Relaxed structures from a DFT study of these cases:
- tricarbonyl(1,3-cyclohexadiene)ruthenium adsorbed on a full inhibitor layer of acetylacetone (enol) (bound by Hacac → C5H7O2* + ½ H2; 3.4 per nm²) on bare TiN(100)
- the reaction Ru(chd)(CO)3 → Ru(chd)(CO)2* + CO* (Ru(chd)(CO)3 = tricarbonyl(1,3-cyclohexadiene)ruthenium) at a full inhibitor layer of acetylacetone (enol) (bound by Hacac → C5H7O2* + ½ H2; 3.4 per nm²) on bare TiN(100)
- the reaction Ru(chd)(CO)3 → C9H7O3Ru* + H* (by C-H scission, on the surface's metal atoms; Ru(chd)(CO)3 = tricarbonyl(1,3-cyclohexadiene)ruthenium) at a full inhibitor layer of acetylacetone (enol) (bound by Hacac → C5H7O2* + ½ H2; 3.4 per nm²) on bare TiN(100)
- the reaction [C5H7O2]* + Ru(chd)(CO)3 → [C5H7O2]Ru(chd)(CO)2* + CO (Ru(chd)(CO)3 = tricarbonyl(1,3-cyclohexadiene)ruthenium) at a full inhibitor layer of acetylacetone (enol) (bound by Hacac → C5H7O2* + ½ H2; 3.4 per nm²) on bare TiN(100)
- tricarbonyl(1,3-cyclohexadiene)ruthenium adsorbed on a full inhibitor layer of acetylacetone (enol) (bound by Hacac → C5H7O2* + ½ H2; 3.4 per nm²), less one molecule per cell, on bare TiN(100)
- the reaction Ru(chd)(CO)3 → C9H7O3Ru* + H* (by C-H scission, on the surface's metal atoms; Ru(chd)(CO)3 = tricarbonyl(1,3-cyclohexadiene)ruthenium) at a full inhibitor layer of acetylacetone (enol) (bound by Hacac → C5H7O2* + ½ H2; 3.4 per nm²), less one molecule per cell, on bare TiN(100)
- the reaction [C5H7O2]* + Ru(chd)(CO)3 → [C5H7O2]Ru(chd)(CO)2* + CO (Ru(chd)(CO)3 = tricarbonyl(1,3-cyclohexadiene)ruthenium) at a full inhibitor layer of acetylacetone (enol) (bound by Hacac → C5H7O2* + ½ H2; 3.4 per nm²), less one molecule per cell, on bare TiN(100)

They can include metastable forms and reference structures, such as a clean host or a free molecule. Learned potentials proposed many of the starting structures, and made any amorphous part.

A slab (C25H35N80O10Ti80), relaxed in r2SCAN+rVV10 with the first 80 atoms held:
230
Lattice="13.3585 0 0 0 13.3585 0 0 0 25" pbc="T T F"
N 0 0 6
N 6.679 0 6
Ti 4.676 0.668 6
Ti 11.355 0.668 6
N 2.672 1.336 6
N 9.351 1.336 6
Ti 0.668 2.004 6
Ti 7.347 2.004 6
N 5.343 2.672 6
N 12.023 2.672 6
Ti 3.34 3.34 6
Ti 10.019 3.34 6
N 1.336 4.008 6
N 8.015 4.008 6
Ti 6.011 4.676 6
Ti 12.691 4.676 6
N 4.008 5.343 6
N 10.687 5.343 6
Ti 2.004 6.011 6
Ti 8.683 6.011 6
N 0 6.679 6
N 6.679 6.679 6
Ti 4.676 7.347 6
Ti 11.355 7.347 6
N 2.672 8.015 6
N 9.351 8.015 6
Ti 0.668 8.683 6
Ti 7.347 8.683 6
N 5.343 9.351 6
N 12.023 9.351 6
Ti 3.34 10.019 6
Ti 10.019 10.019 6
N 1.336 10.687 6
N 8.015 10.687 6
Ti 6.011 11.355 6
Ti 12.691 11.355 6
N 4.008 12.023 6
N 10.687 12.023 6
Ti 2.004 12.691 6
Ti 8.683 12.691 6
Ti 0 0 8.112
Ti 6.679 0 8.112
N 4.676 0.668 8.112
N 11.355 0.668 8.112
Ti 2.672 1.336 8.112
Ti 9.351 1.336 8.112
N 0.668 2.004 8.112
N 7.347 2.004 8.112
Ti 5.343 2.672 8.112
Ti 12.023 2.672 8.112
N 3.34 3.34 8.112
N 10.019 3.34 8.112
Ti 1.336 4.008 8.112
Ti 8.015 4.008 8.112
N 6.011 4.676 8.112
N 12.691 4.676 8.112
Ti 4.008 5.343 8.112
Ti 10.687 5.343 8.112
N 2.004 6.011 8.112
N 8.683 6.011 8.112
Ti 0 6.679 8.112
Ti 6.679 6.679 8.112
N 4.676 7.347 8.112
N 11.355 7.347 8.112
Ti 2.672 8.015 8.112
Ti 9.351 8.015 8.112
N 0.668 8.683 8.112
N 7.347 8.683 8.112
Ti 5.343 9.351 8.112
Ti 12.023 9.351 8.112
N 3.34 10.019 8.112
N 10.019 10.019 8.112
Ti 1.336 10.687 8.112
Ti 8.015 10.687 8.112
N 6.011 11.355 8.112
N 12.691 11.355 8.112
Ti 4.008 12.023 8.112
Ti 10.687 12.023 8.112
N 2.004 12.691 8.112
N 8.683 12.691 8.112
N 0.001 0.001 10.243
N 6.678 0.005 10.242
Ti 4.64 0.662 10.223
Ti 11.32 0.652 10.225
Ti 0.7 2.004 10.229
Ti 7.376 2.01 10.231
N 5.342 2.675 10.24
N 12.022 2.669 10.237
Ti 3.31 3.336 10.236
Ti 9.989 3.331 10.231
Ti 6.043 4.694 10.224
Ti 12.723 4.682 10.216
N 4.007 5.341 10.248
N 10.688 5.338 10.24
Ti 1.981 6.022 10.232
Ti 8.656 5.999 10.214
Ti 4.672 7.35 10.233
Ti 11.378 7.341 10.222
N 9.359 8.015 10.234
Ti 0.693 8.674 10.228
Ti 7.342 8.657 10.206
N 12.03 9.35 10.237
N 5.339 9.352 10.238
Ti 3.321 10.029 10.228
Ti 10.027 10.047 10.208
N 8.01 10.689 10.236
Ti 5.99 11.361 10.223
Ti 12.697 11.35 10.231
Ti 2.03 12.681 10.23
Ti 8.712 12.707 10.22
N 2.672 1.334 10.27
N 9.351 1.338 10.268
N 1.336 4.01 10.264
N 8.013 4.006 10.259
N -0.001 6.684 10.261
N 6.671 6.681 10.256
N 2.678 8.015 10.268
N 1.333 10.687 10.265
N 4.01 12.019 10.262
N 10.695 12.021 10.259
Ti 5.338 2.675 12.213
Ti 12.012 2.67 12.208
Ti 10.684 5.349 12.219
Ti 4.008 5.357 12.23
Ti 9.351 8.018 12.208
Ti 5.353 9.346 12.224
Ti 12.02 9.352 12.222
Ti 8.021 10.684 12.209
Ti 13.355 13.347 12.22
Ti 6.679 13.353 12.218
N 4.699 0.675 12.328
N 11.377 0.67 12.333
N 0.65 1.995 12.336
N 7.327 1.996 12.341
N 5.987 4.675 12.321
N 12.663 4.671 12.299
N 2.017 6.005 12.322
N 8.708 6.024 12.319
N 4.681 7.346 12.341
N 11.332 7.352 12.348
N 0.656 8.684 12.302
N 7.361 8.704 12.33
N 3.357 10.012 12.301
N 10.013 9.995 12.338
N 12.689 11.352 12.332
N 1.989 12.694 12.31
N 8.661 12.68 12.323
Ti 2.671 1.327 12.433
Ti 9.355 1.328 12.431
N 3.353 3.353 12.368
N 10.036 3.354 12.357
Ti 1.337 3.999 12.39
Ti 8.022 4.003 12.391
Ti 0.011 6.677 12.394
Ti 6.702 6.679 12.4
Ti 2.681 8.025 12.432
Ti 1.341 10.683 12.427
N 6.038 11.345 12.352
Ti 4.006 12.021 12.413
Ti 10.681 12.022 12.415
O 2.76 1.264 14.425
O 9.465 1.283 14.417
O 1.006 4.112 14.401
O 7.76 4.159 14.375
O 13.24 6.722 14.402
O 6.76 6.829 14.409
O 2.628 8.076 14.386
O 1.336 10.638 14.375
O 4.034 12.032 14.371
O 10.607 11.977 14.38
H 12.107 2.137 14.816
H 5.441 2.393 14.85
H 0.457 1.77 15.115
C 13.355 3.869 15.131
H 7.095 1.87 15.183
C 6.812 4 15.206
C 12.996 2.427 15.397
C 12.556 6.226 15.35
H 11.03 7.702 15.414
C 6.334 2.597 15.46
C 6.32 6.417 15.526
C 3.228 1.25 15.607
C 9.763 1.166 15.646
C 2.209 8.074 15.586
C 1.272 10.404 15.619
C 10.473 12.119 15.633
C 4.256 12.315 15.584
C 12.542 4.868 15.695
H 3.201 3.375 15.822
H 1.86 5.998 15.799
H 9.783 3.287 15.876
C 6.201 5.065 15.883
H 5.84 10.922 15.881
H 5.137 8.126 16.009
H 13.264 12.002 16.001
C 11.705 7.199 16.114
H 11.552 10.333 16.106
C 3.915 0.175 16.189
C 1.626 9.183 16.217
H 3.451 6.501 16.325
C 2.397 6.786 16.335
H 9.809 10.209 16.285
C 10.165 13.33 16.264
H 12.713 2.272 16.441
C 3.002 2.491 16.432
H 11.825 4.555 16.443
H 4.262 10.368 16.431
C 4.926 11.238 16.391
C 9.626 2.404 16.495
H 6.012 2.453 16.492
C 5.897 7.497 16.482
H 12.357 7.972 16.532
C 10.666 10.87 16.451
C 0.784 11.548 16.466
H 1.562 12.318 16.496
H 1.953 2.554 16.733
H 6.761 8.137 16.68
H 5.604 4.828 16.756
H 8.614 2.473 16.903
H 11.127 6.732 16.91
H 4.207 0.295 17.225
H 10.32 2.393 17.335
H 3.618 2.504 17.33
H 1.43 9.089 17.278
H 10.239 13.349 17.344
H 2.043 6.839 17.364
H 5.518 7.107 17.426
H 5.163 11.554 17.406
H 10.747 11.072 17.518
H 0.549 11.246 17.486
